Relaxed structures: R-3m TlBiS2(01-12) on R-3m Sb2Te3(0001)

1 cell of TlBiS2(01-12) on 2 of Sb2Te3(0001), with [2-1-10] along [1-210]; the film is strained by +4.4% and −4.0% in the plane and +0.3% along its normal. The learned potential PET-MAD placed the film on the substrate, for up to three pairs of terminations. DFT then relaxed up to 6 Å on each side of the interface, with the rest of the substrate held and the rest of the film rigid, and the same atoms of each slab alone.

The interface (7 Bi, 14 S, 12 Sb, 18 Te and 7 Tl atoms), relaxed in r2SCAN+rVV10:
58
Lattice="4.2821 0 0 0 7.4168 0 0 0 67.2" pbc="T T F"
Te 0.005 0 6.762
Te 2.146 3.709 6.762
Sb 2.145 1.239 8.453
Sb 0.004 4.948 8.453
Te 0.002 2.474 10.425
Te 2.143 6.183 10.425
Sb 0 0 12.393
Sb 2.141 3.708 12.393
Te 2.141 1.236 14.094
Te 0 4.944 14.094
Te 0 2.472 17.122
Te 2.141 6.181 17.122
Sb 0 0 18.824
Sb 2.141 3.708 18.824
Te 2.141 1.236 20.797
Te 0 4.944 20.797
Sb 0 2.472 22.771
Sb 2.141 6.181 22.771
Te 0 0 24.473
Te 2.141 3.708 24.473
Te 2.141 1.236 27.501
Te 0 4.944 27.501
Sb 0 2.472 29.203
Sb 2.141 6.181 29.203
Te 4.281 0.02 31.207
Te 2.135 3.693 31.18
Sb 2.145 1.233 33.143
Sb 0.003 4.936 33.213
Te 0.005 2.51 34.876
Te 2.13 6.148 34.885
S 4.218 0.197 37.551
Tl 2.224 2.354 37.997
Bi 2.405 6.134 38.682
S 4.187 4.73 40.168
S 2.126 0.541 40.526
Tl 2.111 3.269 41.937
Bi 4.267 6.859 42.046
S 2.103 5.82 43.602
S 4.243 1.622 43.844
Bi 2.103 0.536 45.419
Tl 4.245 4.246 45.417
S 4.245 6.865 46.992
S 2.102 2.667 47.234
Bi 4.245 1.582 48.809
Tl 2.104 5.292 48.807
S 2.103 0.494 50.382
S 4.243 3.713 50.623
Bi 2.103 2.627 52.199
Tl 4.245 6.337 52.197
S 4.245 1.539 53.772
S 2.102 4.758 54.014
Tl 2.108 0.085 55.599
Bi 4.245 3.843 55.599
S 4.238 5.995 57.156
S 2.11 2.774 57.387
Bi 2.136 4.882 58.946
Tl 4.264 1.406 59.274
S 4.248 4.011 60.374

The strained slab of R-3m TlBiS2(01-12) alone (7 Bi, 14 S and 7 Tl atoms), relaxed in r2SCAN+rVV10:
28
Lattice="4.2821 0 0 0 7.4168 0 0 0 36" pbc="T T F"
S 4.191 0.172 6.575
Tl 2.147 2.234 7.104
Bi 2.455 6.117 7.769
S 4.19 4.736 9.286
S 2.128 0.535 9.602
Tl 2.119 3.267 11.042
Bi 4.277 6.867 11.148
S 2.103 5.839 12.699
S 4.243 1.641 12.94
Bi 2.103 0.556 14.516
Tl 4.245 4.265 14.514
S 4.244 6.884 16.089
S 2.102 2.686 16.33
Bi 4.245 1.601 17.906
Tl 2.104 5.311 17.904
S 2.103 0.513 19.479
S 4.243 3.732 19.72
Bi 2.103 2.647 21.296
Tl 4.245 6.356 21.294
S 4.244 1.558 22.869
S 2.102 4.777 23.11
Tl 2.107 0.104 24.696
Bi 4.245 3.862 24.695
S 4.237 6.014 26.252
S 2.11 2.793 26.484
Bi 2.136 4.901 28.043
Tl 4.264 1.425 28.371
S 4.248 4.03 29.471
